Relaxed surfaces of PoGe5Be4As6 (F-43m)

Miller indices refer to the conventional cell with roughly a = 10.9 Å. A slab's termination, or an adsorbate's site, needn't be the most stable one. Unless it was free, the lattice is the bulk crystal's, which may come from another functional.

A (111) slab (12 As, 8 Be, 10 Ge and 2 Po atoms), relaxed in r2SCAN with the first 16 atoms held:
32
Lattice="7.7749 0 0 -3.8874 6.7333 0 0 0 24.7212" pbc="T T F"
Ge -1.904 3.39 10.328
Ge 1.904 3.39 10.328
Ge 0 6.687 10.328
Be 0 0 10.406
Ge 3.887 2.244 11.138
As 0 2.124 11.223
As -2.048 5.671 11.223
As 2.048 5.671 11.223
Be 0 2.186 13.498
Be -1.994 5.64 13.498
Be 1.994 5.64 13.498
Ge 3.887 2.244 13.568
As 1.84 1.062 14.227
As 5.935 1.062 14.227
As 3.887 4.609 14.227
Po 0 4.489 14.312
Ge 0 4.489 6.694
Po 0 0 7.594
Be 2.092 1.208 7.687
Be 5.683 1.208 7.687
Be 3.887 4.317 7.687
As 3.887 0.004 7.876
As 1.947 3.365 7.876
As 5.828 3.365 7.876
Ge 2.095 1.209 16.733
Ge 5.68 1.209 16.733
Ge 3.887 4.314 16.733
Be 0 4.489 16.818
Ge 0 0 16.949
As -1.851 3.42 17.709
As 1.851 3.42 17.709
As 0 6.626 17.709

A (110) slab (18 As, 12 Be, 15 Ge and 3 Po atoms), relaxed in r2SCAN:
48
Lattice="7.7749 0 0 0 10.9954 0 0 0 26.1703" pbc="T T F"
As 1.974 2.618 7.089
As 5.801 2.618 7.089
Be 3.887 3.606 7.665
Ge 0 3.787 7.691
Ge 3.887 10.813 8.777
Po 3.887 5.74 8.866
As 0 10.859 9.062
Ge 1.933 1.309 9.237
Ge 5.842 1.309 9.237
As 0 5.667 9.252
Be 1.861 6.742 9.681
Be 5.914 6.742 9.681
Be 0 9.75 11.035
As 1.85 8.413 11.076
As 5.925 8.413 11.076
Ge 3.887 9.818 11.051
As 2.094 2.825 11.201
As 5.681 2.825 11.201
Ge 0 4.079 11.189
Be 3.887 4.223 11.151
Po 0 0.148 13.085
As 3.887 0.223 13.085
Be 2.043 1.536 13.085
Be 5.732 1.536 13.085
As 3.887 5.484 13.085
Ge 0 5.607 13.085
Ge 1.979 7.03 13.085
Ge 5.796 7.03 13.085
As 2.094 2.825 14.969
As 5.681 2.825 14.969
Ge 0 4.079 14.982
Be 3.887 4.223 15.02
As 1.85 8.413 15.095
As 5.925 8.413 15.095
Be 0 9.75 15.136
Ge 3.887 9.818 15.12
Be 1.861 6.742 16.49
Be 5.914 6.742 16.49
Ge 1.933 1.309 16.933
Ge 5.842 1.309 16.933
As 0 5.667 16.918
As 0 10.859 17.108
Po 3.887 5.74 17.304
Ge 3.887 10.813 17.394
Be 3.887 3.606 18.505
Ge 0 3.787 18.48
As 1.974 2.618 19.081
As 5.801 2.618 19.081

A (331) slab (30 As, 20 Be, 25 Ge and 5 Po atoms), relaxed in r2SCAN with the first 32 atoms held:
80
Lattice="7.7749 0 0 3.8874 16.945 0 0 0 26.1085" pbc="T T F"
Ge 3.887 11.557 10.942
Be 1.994 3.156 10.966
Be 5.781 3.156 10.966
Be 7.775 11.571 11.031
Po 7.775 1.784 11.29
As 3.887 1.927 11.256
As 5.935 10.28 11.391
As 9.615 10.28 11.391
Be 3.887 6.197 12.195
Ge 5.871 14.743 12.229
Ge 9.678 14.743 12.229
Ge 7.775 6.224 12.281
As 2.048 4.881 12.45
As 5.727 4.881 12.45
As 7.775 13.234 12.585
Ge 3.887 13.378 12.551
Ge 3.887 0.855 13.464
Be 5.881 9.399 13.489
Be 9.668 9.399 13.489
Be 7.775 0.869 13.554
Po 3.887 8.027 13.812
As 7.775 8.17 13.779
As 5.727 16.523 13.913
As 9.823 16.523 13.913
Be 7.775 12.44 14.718
Ge 1.904 4.041 14.752
Ge 5.871 4.041 14.752
Ge 3.887 12.467 14.804
As 5.935 11.124 14.972
As 9.615 11.124 14.972
As 7.775 2.532 15.107
Ge 3.887 2.676 15.074
Ge 3.887 0.601 7.195
Ge 3.887 10.54 7.201
As 5.841 9.07 7.347
As 9.708 9.07 7.347
As 7.775 0.805 7.419
Be 7.775 10.123 7.598
Ge 2.001 2.078 7.793
Ge 5.774 2.078 7.793
Ge 7.775 5.507 7.951
Po 7.775 12.463 8.431
As 3.887 12.542 8.691
As 1.955 4.181 8.878
As 5.82 4.181 8.878
Be 3.887 5.212 8.885
Be 5.746 13.667 8.918
Be 9.804 13.667 8.918
Be 3.887 16.881 9.631
Ge 3.887 0.023 9.663
Ge 5.832 8.49 9.718
Ge 9.717 8.49 9.718
As 5.735 15.601 9.922
As 9.814 15.601 9.922
Ge 7.775 7.017 9.955
As 3.887 7.057 10.092
Be 5.773 15.686 16.011
Be 9.776 15.686 16.011
Ge 7.775 7.243 16.074
Be 3.887 7.135 16.152
As 3.887 14.459 16.307
As 2.014 5.851 16.379
As 5.761 5.851 16.379
Po 7.775 14.303 16.424
As 1.788 0.577 17.241
As 5.987 0.577 17.241
Be 7.775 1.922 17.342
Ge 5.809 10.125 17.251
Ge 9.741 10.125 17.251
Ge 3.887 1.725 17.434
As 3.887 8.725 17.755
Ge 7.775 8.769 18.02
Be 1.924 4.509 18.127
Be 5.851 4.509 18.127
Ge 3.887 12.904 18.186
Be 7.775 12.734 18.27
As 3.887 3.729 18.694
As 5.857 11.867 19.042
As 9.693 11.867 19.042
Po 7.775 3.585 19.284

A (311) slab (24 As, 16 Be, 20 Ge and 4 Po atoms), relaxed in r2SCAN with the first 25 atoms held:
64
Lattice="7.7749 0 0 -3.8874 12.8932 0 0 0 26.4049" pbc="T T F"
As 3.887 9.314 10.643
Be 1.994 0.601 10.892
Be 5.781 0.601 10.892
Ge 0 6.984 10.933
Be 3.887 7.063 10.977
As 3.887 0.063 12.034
Po 0 0 12.167
As 2.048 6.541 12.212
As 5.727 6.541 12.212
Ge 1.904 4.115 12.556
Ge 5.871 4.115 12.556
Be 3.887 10.488 12.592
Ge 0 10.573 12.624
Ge 3.887 3.516 13.825
As -2.048 9.869 13.78
As 2.048 9.869 13.78
As 0 3.454 13.958
Ge 3.887 1.124 14.248
Be -1.994 7.634 14.207
Be 1.994 7.634 14.207
Be 0 1.202 14.293
As 3.887 7.095 15.349
As 1.84 0.68 15.527
As 5.935 0.68 15.527
Po 0 7.033 15.482
Ge 6.859 2.53 6.919
As 1.277 8.813 7.146
As -1.291 8.829 7.153
As 4.4 2.29 7.307
Be 3.947 0.321 8.045
Ge -0.122 0.467 7.999
Be 1.714 6.871 8.042
Be -1.748 6.897 8.062
Po 3.873 5.916 8.664
As -0.019 5.772 8.808
As -1.892 12.45 8.848
As 1.831 12.283 8.943
Ge -0.073 3.333 9.233
Be 3.927 3.391 9.204
Ge 1.936 9.876 9.248
Ge -1.954 9.978 9.211
As 2.05 2.827 10.422
As 5.67 2.839 10.511
Ge -0.023 9.399 10.558
Ge 1.996 11.127 15.84
Be -0.005 4.617 15.909
Ge 3.878 4.725 15.93
Ge -1.869 11.155 15.873
As 1.815 3.892 17.077
As 5.95 3.864 17.085
As 0.077 10.489 17.253
Ge 3.977 10.659 17.253
Be 1.923 1.624 17.587
Be 5.73 1.638 17.619
Ge 3.895 8.228 17.561
Be 0.026 8.175 17.673
Ge 2.629 5.545 18.608
Ge 5.132 5.533 18.596
Be 0.697 12.099 18.626
As -0.025 1.456 18.697
Ge 2.973 12.229 18.821
As -1.878 7.721 18.929
As 1.904 7.747 18.951
Po 3.768 1.348 19.251
